Relaxed structures from a DFT study of these cases:
- a 2-atom Au cluster on θ-TaN(0001), with a full layer of NH in the places of the next N
- a single Au adatom on θ-TaN(0001), with a full layer of NH in the places of the next N
- a 3-atom Au cluster on θ-TaN(0001), with a full layer of NH in the places of the next N
- a 4-atom Au cluster on θ-TaN(0001), with a full layer of NH in the places of the next N
- a 5-atom Au cluster on θ-TaN(0001), with a full layer of NH in the places of the next N
- a 6-atom Au cluster on θ-TaN(0001), with a full layer of NH in the places of the next N

They can include metastable forms and reference structures, such as a clean host or a free molecule. Learned potentials proposed many of the starting structures, and made any amorphous part.

A slab (Au5H12N48Ta48, net moment 0.5 μB), relaxed in r2SCAN+rVV10 with the first 36 atoms held:
113
Lattice="10.1499 0 0 -5.0749 8.79 0 0 0 29.4" pbc="T T F"
Ta 0 0 2
Ta 5.075 0 2
Ta 2.537 1.465 2
Ta 7.612 1.465 2
Ta 0 2.93 2
Ta 5.075 2.93 2
Ta -2.538 4.395 2
Ta 2.537 4.395 2
Ta 0 5.86 2
Ta 5.075 5.86 2
Ta -2.538 7.325 2
Ta 2.537 7.325 2
N 3.383 0 3.44
N 8.458 0 3.44
N 0.846 1.465 3.44
N 5.921 1.465 3.44
N -1.692 2.93 3.44
N 3.383 2.93 3.44
N 0.846 4.395 3.44
N 5.921 4.395 3.44
N -1.692 5.86 3.44
N 3.383 5.86 3.44
N -4.229 7.325 3.44
N 0.846 7.325 3.44
Ta 0 0 4.88
Ta 5.075 0 4.88
Ta 2.537 1.465 4.88
Ta 7.612 1.465 4.88
Ta 0 2.93 4.88
Ta 5.075 2.93 4.88
Ta -2.538 4.395 4.88
Ta 2.537 4.395 4.88
Ta 0 5.86 4.88
Ta 5.075 5.86 4.88
Ta -2.538 7.325 4.88
Ta 2.537 7.325 4.88
N 3.383 0 6.316
N 8.458 0.001 6.316
N 0.846 1.465 6.315
N 5.921 1.465 6.316
N -1.692 2.93 6.316
N 3.384 2.929 6.316
N 0.846 4.395 6.315
N 5.921 4.395 6.315
N -1.693 5.86 6.316
N 3.383 5.86 6.315
N -4.229 7.325 6.316
N 0.845 7.326 6.315
Ta -0.001 0.001 7.77
Ta 5.074 0.001 7.767
Ta 2.536 1.466 7.771
Ta 7.614 1.467 7.769
Ta 0 2.929 7.77
Ta 5.075 2.931 7.771
Ta -2.538 4.396 7.77
Ta 2.538 4.393 7.768
Ta 0 5.858 7.766
Ta 5.075 5.859 7.77
Ta -2.54 7.325 7.769
Ta 2.539 7.324 7.766
N 3.388 0.003 9.171
N 8.461 0 9.167
N 0.842 1.469 9.177
N 5.916 1.462 9.171
N -1.686 2.933 9.175
N 3.385 2.927 9.174
N 0.844 4.391 9.169
N 5.919 4.4 9.177
N -1.694 5.857 9.167
N 3.388 5.859 9.169
N 0.844 7.328 9.167
N 5.915 7.322 9.175
Ta 5.063 0.021 10.638
Ta 10.123 0.002 10.642
Ta 2.542 1.477 10.646
Ta 7.633 1.476 10.643
Ta 0.004 2.931 10.643
Ta 5.061 2.932 10.646
Ta -2.526 4.42 10.643
Ta 2.55 4.372 10.639
Ta -0.002 5.841 10.63
Ta 5.072 5.857 10.643
Ta -2.558 7.312 10.643
Ta 2.555 7.318 10.63
N 8.425 0 11.847
N -1.675 5.888 11.847
N 0.842 7.331 11.829
N 0.849 1.449 11.869
N 5.939 1.46 11.854
N 3.387 2.923 11.869
N 8.447 2.939 11.865
N 0.856 4.412 11.851
N 5.933 4.384 11.869
N 3.363 5.859 11.851
N -4.232 7.339 11.865
N -1.697 8.771 11.854
H 0.86 1.434 12.883
H 5.944 1.357 12.877
H 3.383 2.93 12.882
H 8.428 2.925 12.881
H 5.94 4.367 12.883
H 0.835 4.491 12.871
H -1.59 5.909 12.868
H 3.305 5.917 12.871
H -4.211 7.349 12.881
H 0.828 7.357 12.852
H -1.611 8.715 12.877
H 3.29 8.726 12.868
Au 6.502 0.123 14.925
Au -0.822 7.611 14.924
Au -0.733 4.91 15.001
Au 1.547 6.112 14.975
Au 3.725 7.49 15.001

A slab (Au5H12N48Ta48), relaxed in RPBE with the first 36 atoms held:
113
Lattice="10.1499 0 0 -5.0749 8.79 0 0 0 29.4" pbc="T T F"
Ta 0 0 2
Ta 5.075 0 2
Ta 2.537 1.465 2
Ta 7.612 1.465 2
Ta 0 2.93 2
Ta 5.075 2.93 2
Ta -2.538 4.395 2
Ta 2.537 4.395 2
Ta 0 5.86 2
Ta 5.075 5.86 2
Ta -2.538 7.325 2
Ta 2.537 7.325 2
N 3.383 0 3.44
N 8.458 0 3.44
N 0.846 1.465 3.44
N 5.921 1.465 3.44
N -1.692 2.93 3.44
N 3.383 2.93 3.44
N 0.846 4.395 3.44
N 5.921 4.395 3.44
N -1.692 5.86 3.44
N 3.383 5.86 3.44
N -4.229 7.325 3.44
N 0.846 7.325 3.44
Ta 0 0 4.88
Ta 5.075 0 4.88
Ta 2.537 1.465 4.88
Ta 7.612 1.465 4.88
Ta 0 2.93 4.88
Ta 5.075 2.93 4.88
Ta -2.538 4.395 4.88
Ta 2.537 4.395 4.88
Ta 0 5.86 4.88
Ta 5.075 5.86 4.88
Ta -2.538 7.325 4.88
Ta 2.537 7.325 4.88
N 3.382 0 6.335
N 8.458 0 6.335
N 0.846 1.465 6.336
N 5.921 1.466 6.335
N -1.691 2.931 6.336
N 3.383 2.929 6.336
N 0.846 4.394 6.336
N 5.921 4.395 6.336
N -1.692 5.86 6.335
N 3.383 5.859 6.336
N 0.846 7.325 6.334
N 5.92 7.325 6.336
Ta 0 0 7.815
Ta 5.075 0 7.812
Ta 2.537 1.465 7.815
Ta 7.613 1.466 7.814
Ta 0 2.93 7.815
Ta 5.075 2.93 7.815
Ta -2.538 4.395 7.815
Ta 2.538 4.394 7.815
Ta 0 5.859 7.813
Ta 5.075 5.859 7.815
Ta -2.539 7.324 7.814
Ta 2.538 7.324 7.813
N 8.457 -0.001 9.238
N 0.845 1.465 9.24
N 5.922 1.463 9.237
N -1.691 2.931 9.24
N 3.384 2.929 9.241
N 0.847 4.396 9.239
N 5.921 4.395 9.24
N -1.691 5.861 9.238
N 3.382 5.86 9.239
N 0.845 7.325 9.235
N 5.919 7.324 9.24
N -1.691 8.788 9.236
Ta 5.075 0 10.719
Ta 10.148 0.001 10.728
Ta 2.538 1.462 10.728
Ta 7.614 1.468 10.726
Ta 0.002 2.931 10.729
Ta 5.077 2.928 10.728
Ta -2.538 4.397 10.728
Ta 2.54 4.391 10.731
Ta 0 5.859 10.721
Ta 5.073 5.859 10.729
Ta -2.541 7.325 10.726
Ta 2.538 7.325 10.721
N 0.846 1.464 11.979
N 5.921 1.461 11.97
N -1.69 2.932 11.978
N 3.386 2.925 11.979
N 0.846 4.397 11.977
N 5.921 4.394 11.979
N -1.688 5.86 11.972
N 3.381 5.861 11.977
N 0.846 7.324 11.964
N 5.918 7.324 11.978
N -1.689 8.788 11.97
N 3.381 8.787 11.972
H 5.907 1.412 12.996
H 0.855 1.46 12.998
H 3.396 2.908 12.998
H 8.454 2.926 12.996
H 0.831 4.434 12.996
H 5.92 4.385 12.998
H -1.65 5.871 12.994
H 3.356 5.892 12.996
H -4.223 7.327 12.996
H 0.843 7.33 12.987
H -1.641 8.774 12.996
H 3.352 8.759 12.994
Au 6.071 0.905 15.611
Au -1.304 8.358 15.612
Au -1.209 5.609 15.803
Au 1.112 6.848 15.761
Au 3.338 8.252 15.806

A slab (Au5H12N48Ta48, net moment 2.2 μB), relaxed in r2SCAN+rVV10 with the first 36 atoms held:
113
Lattice="10.1499 0 0 -5.0749 8.79 0 0 0 29.4" pbc="T T F"
Ta 0 0 2
Ta 5.075 0 2
Ta 2.537 1.465 2
Ta 7.612 1.465 2
Ta 0 2.93 2
Ta 5.075 2.93 2
Ta -2.538 4.395 2
Ta 2.537 4.395 2
Ta 0 5.86 2
Ta 5.075 5.86 2
Ta -2.538 7.325 2
Ta 2.537 7.325 2
N 3.383 0 3.44
N 8.458 0 3.44
N 0.846 1.465 3.44
N 5.921 1.465 3.44
N -1.692 2.93 3.44
N 3.383 2.93 3.44
N 0.846 4.395 3.44
N 5.921 4.395 3.44
N -1.692 5.86 3.44
N 3.383 5.86 3.44
N -4.229 7.325 3.44
N 0.846 7.325 3.44
Ta 0 0 4.88
Ta 5.075 0 4.88
Ta 2.537 1.465 4.88
Ta 7.612 1.465 4.88
Ta 0 2.93 4.88
Ta 5.075 2.93 4.88
Ta -2.538 4.395 4.88
Ta 2.537 4.395 4.88
Ta 0 5.86 4.88
Ta 5.075 5.86 4.88
Ta -2.538 7.325 4.88
Ta 2.537 7.325 4.88
N 3.383 0 6.316
N 8.457 -0.001 6.316
N 0.846 1.466 6.315
N 5.919 1.463 6.313
N -1.692 2.93 6.314
N 3.381 2.929 6.316
N 0.846 4.396 6.316
N 5.92 4.397 6.315
N -1.69 5.861 6.317
N 3.384 5.86 6.317
N -4.229 7.324 6.315
N 0.846 7.325 6.317
Ta 2.535 1.461 7.77
Ta 7.61 1.466 7.765
Ta 0 2.931 7.766
Ta 5.072 2.932 7.763
Ta -2.539 4.399 7.764
Ta 2.539 4.394 7.772
Ta 0.002 5.861 7.771
Ta 5.075 5.863 7.776
Ta -2.538 7.326 7.772
Ta 2.541 7.324 7.772
Ta 0 8.787 7.769
Ta 5.075 8.787 7.768
N 8.459 0.004 9.171
N 0.84 1.463 9.171
N 5.92 1.461 9.164
N -1.693 2.932 9.164
N 3.376 2.928 9.169
N 0.85 4.39 9.176
N 5.913 4.404 9.171
N -1.692 5.865 9.169
N 3.397 5.856 9.191
N 0.851 7.327 9.177
N 5.919 7.326 9.183
N -1.695 8.782 9.181
Ta 10.126 0.001 10.635
Ta 7.613 1.46 10.631
Ta 0.006 2.911 10.631
Ta 5.05 2.942 10.615
Ta -2.546 4.421 10.625
Ta 2.549 4.369 10.646
Ta 0.009 5.875 10.647
Ta 0.015 8.774 10.644
Ta 2.508 1.446 10.653
Ta 5.072 5.877 10.67
Ta -2.533 7.316 10.656
Ta 2.563 7.341 10.65
N 5.911 1.477 11.842
N -1.702 2.95 11.836
N 5.941 4.327 11.823
N 3.407 0.022 11.876
N 8.448 0.022 11.871
N 0.833 1.471 11.88
N 3.388 2.901 11.858
N 0.831 4.398 11.862
N -1.657 5.84 11.853
N 3.345 5.848 11.881
N 0.856 7.314 11.87
N -4.159 7.353 11.985
H -4.181 8.157 12.632
H 5.994 4.113 12.819
H 3.443 0.037 12.89
H 8.413 0.09 12.884
H 5.907 1.533 12.872
H 0.795 1.594 12.889
H 3.489 2.91 12.873
H -1.708 2.964 12.86
H 0.784 4.401 12.876
H -1.696 5.764 12.874
H 3.288 5.806 12.896
H 0.834 7.308 12.883
Au 5.79 6.255 13.897
Au 7.417 4.523 14.984
Au 6.199 2.048 15.11
Au 4.653 4.181 15.094
Au -1.3 2.345 15.159

A slab (Au5H12N48Ta48), relaxed in RPBE with the first 36 atoms held:
113
Lattice="10.1499 0 0 -5.0749 8.79 0 0 0 29.4" pbc="T T F"
Ta 0 0 2
Ta 5.075 0 2
Ta 2.537 1.465 2
Ta 7.612 1.465 2
Ta 0 2.93 2
Ta 5.075 2.93 2
Ta -2.538 4.395 2
Ta 2.537 4.395 2
Ta 0 5.86 2
Ta 5.075 5.86 2
Ta -2.538 7.325 2
Ta 2.537 7.325 2
N 3.383 0 3.44
N 8.458 0 3.44
N 0.846 1.465 3.44
N 5.921 1.465 3.44
N -1.692 2.93 3.44
N 3.383 2.93 3.44
N 0.846 4.395 3.44
N 5.921 4.395 3.44
N -1.692 5.86 3.44
N 3.383 5.86 3.44
N -4.229 7.325 3.44
N 0.846 7.325 3.44
Ta 0 0 4.88
Ta 5.075 0 4.88
Ta 2.537 1.465 4.88
Ta 7.612 1.465 4.88
Ta 0 2.93 4.88
Ta 5.075 2.93 4.88
Ta -2.538 4.395 4.88
Ta 2.537 4.395 4.88
Ta 0 5.86 4.88
Ta 5.075 5.86 4.88
Ta -2.538 7.325 4.88
Ta 2.537 7.325 4.88
N 3.383 0 6.337
N 8.457 -0.001 6.335
N 0.847 1.465 6.335
N 5.92 1.465 6.335
N -1.692 2.93 6.335
N 3.383 2.929 6.336
N 0.847 4.395 6.334
N 5.92 4.396 6.336
N -1.692 5.86 6.335
N 3.384 5.86 6.337
N -4.229 7.325 6.336
N 0.846 7.325 6.335
Ta 2.538 1.462 7.814
Ta 7.611 1.467 7.813
Ta -0.001 2.931 7.812
Ta 5.073 2.93 7.814
Ta -2.54 4.398 7.812
Ta 2.538 4.394 7.815
Ta 0.001 5.861 7.812
Ta 5.075 5.86 7.818
Ta -2.537 7.325 7.816
Ta 2.539 7.324 7.814
Ta -5.074 8.789 7.811
Ta 0.001 8.789 7.815
N 8.463 0.003 9.238
N 0.841 1.462 9.238
N 5.921 1.466 9.239
N -1.695 2.937 9.237
N 3.378 2.922 9.242
N 0.846 4.393 9.237
N 5.917 4.402 9.242
N -1.694 5.862 9.235
N -4.23 7.327 9.241
N 0.854 7.325 9.24
N -1.692 8.785 9.246
N 3.389 5.858 9.25
Ta 10.135 0.006 10.715
Ta 2.529 1.449 10.731
Ta 7.612 1.472 10.724
Ta -0.004 2.928 10.719
Ta 5.068 2.929 10.722
Ta -2.543 4.407 10.719
Ta 2.54 4.388 10.729
Ta 0.007 5.857 10.722
Ta 5.073 5.878 10.749
Ta -2.542 7.323 10.746
Ta 2.549 7.327 10.729
Ta 0.004 8.787 10.728
N 3.398 0.008 11.987
N 8.45 0.009 11.984
N 0.844 1.47 11.99
N 5.921 1.465 11.977
N -1.693 2.934 11.972
N 3.38 2.926 11.98
N 0.845 4.391 11.975
N 5.918 4.37 11.967
N -1.657 5.851 11.965
N 3.366 5.853 11.988
N 0.847 7.325 11.979
N -4.168 7.268 12.128
H -4.462 8.129 12.652
H 8.424 0.03 13.002
H 5.919 1.474 12.994
H 0.834 1.553 13.005
H 3.382 2.923 12.998
H -1.693 2.972 12.99
H 0.812 4.413 12.994
H 5.945 4.372 12.987
H -1.673 5.845 12.997
H 3.357 5.849 13.006
H 0.831 7.303 12.997
H -1.679 8.775 13.005
Au 6.192 6.632 14.305
Au -1.933 5.434 15.564
Au 0.004 4.163 16.82
Au 5.843 6.09 16.904
Au -2.294 4.787 18.197

A slab (Au6H12N48Ta48), relaxed in PBEsol with the first 36 atoms held:
114
Lattice="10.1499 0 0 -5.0749 8.79 0 0 0 29.4" pbc="T T F"
Ta 0 0 2
Ta 5.075 0 2
Ta 2.537 1.465 2
Ta 7.612 1.465 2
Ta 0 2.93 2
Ta 5.075 2.93 2
Ta -2.538 4.395 2
Ta 2.537 4.395 2
Ta 0 5.86 2
Ta 5.075 5.86 2
Ta -2.538 7.325 2
Ta 2.537 7.325 2
N 3.383 0 3.44
N 8.458 0 3.44
N 0.846 1.465 3.44
N 5.921 1.465 3.44
N -1.692 2.93 3.44
N 3.383 2.93 3.44
N 0.846 4.395 3.44
N 5.921 4.395 3.44
N -1.692 5.86 3.44
N 3.383 5.86 3.44
N -4.229 7.325 3.44
N 0.846 7.325 3.44
Ta 0 0 4.88
Ta 5.075 0 4.88
Ta 2.537 1.465 4.88
Ta 7.612 1.465 4.88
Ta 0 2.93 4.88
Ta 5.075 2.93 4.88
Ta -2.538 4.395 4.88
Ta 2.537 4.395 4.88
Ta 0 5.86 4.88
Ta 5.075 5.86 4.88
Ta -2.538 7.325 4.88
Ta 2.537 7.325 4.88
N 3.382 0 6.309
N 8.459 0 6.307
N 0.847 1.465 6.308
N 5.92 1.465 6.307
N -1.692 2.931 6.307
N 3.382 2.93 6.309
N 0.846 4.396 6.309
N 5.92 4.396 6.308
N -1.692 5.861 6.309
N 3.384 5.859 6.309
N -4.229 7.325 6.309
N 0.845 7.324 6.308
Ta 0.001 0 7.757
Ta 2.537 1.465 7.76
Ta 7.612 1.465 7.753
Ta 0 2.931 7.756
Ta 5.074 2.93 7.756
Ta -2.538 4.396 7.757
Ta 2.537 4.395 7.76
Ta -0.001 5.86 7.76
Ta 5.075 5.86 7.76
Ta -2.538 7.325 7.761
Ta 2.538 7.324 7.756
Ta -0.001 8.789 7.757
N 8.459 -0.001 9.149
N 5.92 1.464 9.149
N -1.692 2.931 9.149
N 3.382 0 9.159
N 0.845 1.467 9.154
N 3.382 2.93 9.156
N 0.846 4.396 9.156
N 5.919 4.394 9.154
N -1.691 5.86 9.159
N 3.383 5.859 9.156
N -4.229 7.324 9.159
N 0.847 7.324 9.154
Ta 0.002 0.001 10.611
Ta 2.535 1.467 10.624
Ta 7.612 1.465 10.603
Ta 0 2.934 10.607
Ta 5.071 2.928 10.607
Ta 2.537 4.394 10.628
Ta 7.61 4.396 10.61
Ta 0.003 5.861 10.623
Ta 5.074 5.857 10.623
Ta -2.538 7.325 10.621
Ta 2.54 7.324 10.607
Ta 0 8.788 10.611
N 3.385 0.001 11.842
N 8.457 0.003 11.82
N 0.839 1.464 11.837
N 5.924 1.464 11.82
N 3.385 2.928 11.845
N 8.456 2.927 11.819
N 0.843 4.395 11.845
N 5.924 4.39 11.836
N -1.691 5.857 11.842
N 3.383 5.862 11.846
N 0.847 7.33 11.837
N 5.918 7.325 11.842
H 3.415 0.019 12.864
H 8.44 0.009 12.854
H 0.777 1.499 12.864
H 5.938 1.469 12.855
H 3.455 2.935 12.877
H 8.46 2.914 12.853
H 0.81 4.336 12.877
H 5.925 4.319 12.864
H -1.688 5.82 12.864
H 3.345 5.915 12.876
H 5.888 7.339 12.864
H 0.908 7.365 12.865
Au 4.93 3.003 14.968
Au 0.017 3.083 14.972
Au 2.54 7.3 14.984
Au 6.221 0.725 15.078
Au 8.944 0.769 15.067
Au 7.546 3.108 15.067

A slab (Au6H12N48Ta48), relaxed in PBEsol with the first 36 atoms held:
114
Lattice="10.1499 0 0 -5.0749 8.79 0 0 0 29.4" pbc="T T F"
Ta 0 0 2
Ta 5.075 0 2
Ta 2.537 1.465 2
Ta 7.612 1.465 2
Ta 0 2.93 2
Ta 5.075 2.93 2
Ta -2.538 4.395 2
Ta 2.537 4.395 2
Ta 0 5.86 2
Ta 5.075 5.86 2
Ta -2.538 7.325 2
Ta 2.537 7.325 2
N 3.383 0 3.44
N 8.458 0 3.44
N 0.846 1.465 3.44
N 5.921 1.465 3.44
N -1.692 2.93 3.44
N 3.383 2.93 3.44
N 0.846 4.395 3.44
N 5.921 4.395 3.44
N -1.692 5.86 3.44
N 3.383 5.86 3.44
N -4.229 7.325 3.44
N 0.846 7.325 3.44
Ta 0 0 4.88
Ta 5.075 0 4.88
Ta 2.537 1.465 4.88
Ta 7.612 1.465 4.88
Ta 0 2.93 4.88
Ta 5.075 2.93 4.88
Ta -2.538 4.395 4.88
Ta 2.537 4.395 4.88
Ta 0 5.86 4.88
Ta 5.075 5.86 4.88
Ta -2.538 7.325 4.88
Ta 2.537 7.325 4.88
N 3.383 0.001 6.307
N 8.457 0 6.309
N 0.845 1.466 6.308
N 5.921 1.466 6.309
N -1.691 2.929 6.309
N 3.383 2.931 6.309
N 0.846 4.394 6.309
N 5.92 4.394 6.308
N -1.691 5.86 6.307
N 3.382 5.86 6.309
N 0.846 7.325 6.308
N 5.92 7.325 6.307
Ta 5.075 0.001 7.756
Ta 10.148 0 7.756
Ta 2.537 1.466 7.757
Ta 7.612 1.465 7.76
Ta 0 2.93 7.76
Ta 5.074 2.93 7.759
Ta -2.537 4.394 7.756
Ta 2.537 4.395 7.761
Ta 0.001 5.86 7.757
Ta 5.074 5.859 7.757
Ta -2.538 7.325 7.754
Ta 2.537 7.324 7.76
N 3.383 0.001 9.149
N -1.691 5.86 9.149
N 5.92 7.324 9.149
N 8.457 0 9.156
N 0.844 1.464 9.155
N 5.921 1.466 9.155
N -1.691 2.929 9.155
N 3.384 2.93 9.159
N 0.845 4.394 9.159
N 5.922 4.395 9.154
N 3.382 5.861 9.159
N 0.845 7.327 9.154
Ta 5.075 0.003 10.607
Ta 2.536 1.466 10.611
Ta 7.612 1.465 10.625
Ta -0.001 2.927 10.622
Ta 5.077 2.931 10.621
Ta -2.535 4.394 10.607
Ta 2.537 4.395 10.62
Ta 0.001 5.861 10.611
Ta 5.075 5.858 10.612
Ta -2.538 7.325 10.604
Ta 2.535 7.326 10.622
Ta 5.072 8.788 10.608
N 0.849 1.46 11.837
N 5.919 1.465 11.844
N -1.692 2.933 11.844
N 3.384 2.928 11.842
N 0.843 4.396 11.842
N 5.924 4.4 11.838
N -1.693 5.864 11.821
N 3.385 5.861 11.842
N -4.226 7.325 11.821
N 0.84 7.326 11.837
N -1.693 8.788 11.821
N 3.385 8.789 11.845
H 8.517 0.007 12.875
H 0.851 1.392 12.865
H 5.893 1.412 12.876
H 3.389 2.894 12.864
H 8.422 2.984 12.875
H 0.813 4.413 12.864
H 5.985 4.433 12.864
H -1.708 5.87 12.854
H 3.413 5.88 12.864
H -4.211 7.337 12.855
H 0.779 7.361 12.864
H -1.688 8.773 12.855
Au 10.082 0.007 14.996
Au 5.163 0.119 14.988
Au -2.444 4.315 14.99
Au 2.546 0.119 15.087
Au 6.309 6.525 15.084
Au -1.117 6.58 15.079

A slab (Au6H12N48Ta48), relaxed in PBEsol with the first 36 atoms held:
114
Lattice="10.1499 0 0 -5.0749 8.79 0 0 0 29.4" pbc="T T F"
Ta 0 0 2
Ta 5.075 0 2
Ta 2.537 1.465 2
Ta 7.612 1.465 2
Ta 0 2.93 2
Ta 5.075 2.93 2
Ta -2.538 4.395 2
Ta 2.537 4.395 2
Ta 0 5.86 2
Ta 5.075 5.86 2
Ta -2.538 7.325 2
Ta 2.537 7.325 2
N 3.383 0 3.44
N 8.458 0 3.44
N 0.846 1.465 3.44
N 5.921 1.465 3.44
N -1.692 2.93 3.44
N 3.383 2.93 3.44
N 0.846 4.395 3.44
N 5.921 4.395 3.44
N -1.692 5.86 3.44
N 3.383 5.86 3.44
N -4.229 7.325 3.44
N 0.846 7.325 3.44
Ta 0 0 4.88
Ta 5.075 0 4.88
Ta 2.537 1.465 4.88
Ta 7.612 1.465 4.88
Ta 0 2.93 4.88
Ta 5.075 2.93 4.88
Ta -2.538 4.395 4.88
Ta 2.537 4.395 4.88
Ta 0 5.86 4.88
Ta 5.075 5.86 4.88
Ta -2.538 7.325 4.88
Ta 2.537 7.325 4.88
N 3.384 0 6.308
N 0.845 1.465 6.307
N 5.919 1.465 6.307
N -1.692 2.931 6.306
N 3.382 2.931 6.308
N 0.845 4.396 6.309
N 5.92 4.396 6.308
N -1.691 5.86 6.308
N 3.383 5.861 6.31
N -4.228 7.324 6.309
N 0.848 7.324 6.311
N 3.382 8.787 6.309
Ta 5.077 -0.001 7.758
Ta 2.536 1.464 7.756
Ta 7.609 1.463 7.753
Ta -0.002 2.929 7.755
Ta 5.072 2.933 7.755
Ta -2.538 4.396 7.756
Ta 2.536 4.397 7.76
Ta 0.003 5.861 7.76
Ta 5.074 5.861 7.76
Ta -2.534 7.324 7.758
Ta 2.539 7.323 7.768
Ta 5.074 8.786 7.755
N 0.843 1.463 9.149
N 5.914 1.473 9.147
N 8.455 2.93 9.147
N 3.385 0.001 9.154
N 3.377 2.932 9.154
N 0.844 4.392 9.156
N 5.919 4.398 9.155
N -1.686 5.859 9.156
N 3.382 5.862 9.173
N -4.224 7.324 9.153
N 0.862 7.327 9.172
N 3.377 8.781 9.162
Ta 5.08 0.009 10.607
Ta 2.532 1.464 10.61
Ta 7.594 1.47 10.592
Ta -0.007 2.924 10.612
Ta 5.062 2.944 10.613
Ta -2.539 4.398 10.611
Ta 2.52 4.392 10.614
Ta 0.009 5.856 10.618
Ta 5.086 5.87 10.618
Ta -2.526 7.325 10.618
Ta -5.069 8.778 10.601
Ta 2.544 7.318 10.662
N 3.384 0.007 11.839
N 8.484 0.073 11.811
N 0.843 1.467 11.83
N 5.915 1.476 11.824
N 3.378 2.924 11.845
N 8.452 2.933 11.828
N 0.833 4.38 11.843
N 5.925 4.39 11.845
N -1.692 5.857 11.842
N -4.213 7.331 11.839
N 3.428 5.786 11.947
N 0.798 7.331 11.855
H 3.721 5.185 12.741
H 8.557 0.267 12.822
H 3.384 0.022 12.861
H 0.812 1.48 12.863
H 5.956 1.496 12.856
H 3.376 2.861 12.868
H 8.441 2.898 12.863
H 5.98 4.323 12.868
H 0.823 4.354 12.867
H -1.703 5.835 12.863
H 0.67 7.417 12.875
H 5.877 7.38 12.862
Au 2.865 6.973 13.765
Au 6.779 0.155 15.009
Au 4.395 8.651 15.08
Au 0.796 2.011 15.335
Au 8.383 2.376 15.259
Au 5.809 2.595 15.256

A slab (Au6H12N48Ta48), relaxed in PBEsol with the first 36 atoms held:
114
Lattice="10.1499 0 0 -5.0749 8.79 0 0 0 29.4" pbc="T T F"
Ta 0 0 2
Ta 5.075 0 2
Ta 2.537 1.465 2
Ta 7.612 1.465 2
Ta 0 2.93 2
Ta 5.075 2.93 2
Ta -2.538 4.395 2
Ta 2.537 4.395 2
Ta 0 5.86 2
Ta 5.075 5.86 2
Ta -2.538 7.325 2
Ta 2.537 7.325 2
N 3.383 0 3.44
N 8.458 0 3.44
N 0.846 1.465 3.44
N 5.921 1.465 3.44
N -1.692 2.93 3.44
N 3.383 2.93 3.44
N 0.846 4.395 3.44
N 5.921 4.395 3.44
N -1.692 5.86 3.44
N 3.383 5.86 3.44
N -4.229 7.325 3.44
N 0.846 7.325 3.44
Ta 0 0 4.88
Ta 5.075 0 4.88
Ta 2.537 1.465 4.88
Ta 7.612 1.465 4.88
Ta 0 2.93 4.88
Ta 5.075 2.93 4.88
Ta -2.538 4.395 4.88
Ta 2.537 4.395 4.88
Ta 0 5.86 4.88
Ta 5.075 5.86 4.88
Ta -2.538 7.325 4.88
Ta 2.537 7.325 4.88
N 3.384 0 6.309
N 8.457 0 6.308
N 0.847 1.464 6.308
N 5.919 1.467 6.311
N -1.691 2.929 6.307
N 3.384 2.93 6.311
N 0.847 4.395 6.308
N 5.918 4.393 6.309
N -1.691 5.86 6.307
N 3.382 5.861 6.309
N -4.229 7.325 6.307
N 0.845 7.327 6.309
Ta 5.074 0.003 7.761
Ta 2.54 1.465 7.761
Ta 7.611 1.466 7.758
Ta 0.004 2.929 7.755
Ta 5.072 2.93 7.768
Ta 2.539 4.395 7.761
Ta 7.612 4.391 7.753
Ta 0.001 5.861 7.756
Ta 5.072 5.857 7.755
Ta -2.538 7.323 7.755
Ta 2.534 7.328 7.758
Ta -5.075 8.789 7.756
N -1.681 2.928 9.148
N -1.691 5.857 9.148
N 8.458 0.002 9.154
N 0.85 1.46 9.155
N 5.914 1.481 9.172
N 3.385 2.93 9.174
N 0.849 4.396 9.155
N 5.916 4.385 9.162
N 3.379 5.864 9.154
N 0.842 7.33 9.157
N 5.919 7.321 9.15
N -1.694 8.787 9.157
Ta 5.067 0.007 10.619
Ta 2.544 1.448 10.616
Ta 7.619 1.474 10.606
Ta 0.019 2.926 10.612
Ta -2.524 4.38 10.593
Ta 2.54 4.411 10.619
Ta 0.003 5.861 10.612
Ta 5.06 5.86 10.6
Ta -2.539 7.315 10.612
Ta 2.531 7.336 10.62
Ta 5.076 8.785 10.613
Ta 5.065 2.932 10.661
N 8.463 0.003 11.84
N 0.842 1.458 11.846
N -1.68 2.93 11.823
N 0.837 4.395 11.845
N 5.97 4.454 11.811
N -1.686 5.856 11.829
N 3.38 5.876 11.84
N -4.226 7.322 11.832
N 0.844 7.322 11.843
N -1.699 8.772 11.844
N 5.95 1.425 11.853
N 3.294 2.932 11.952
H 2.619 2.889 12.738
H 6.093 4.614 12.824
H 8.473 0.016 12.862
H 0.78 1.432 12.869
H 6.095 1.363 12.873
H -1.679 2.964 12.855
H 0.754 4.408 12.868
H -1.712 5.824 12.863
H 3.45 5.846 12.864
H -4.192 7.295 12.864
H 0.827 7.301 12.863
H -1.718 8.744 12.868
Au 4.601 3.02 13.76
Au 6.883 2.889 15.011
Au 5.393 5.149 15.074
Au -2.025 5.333 15.241
Au -0.652 3.141 15.257
Au -3.519 7.45 15.3
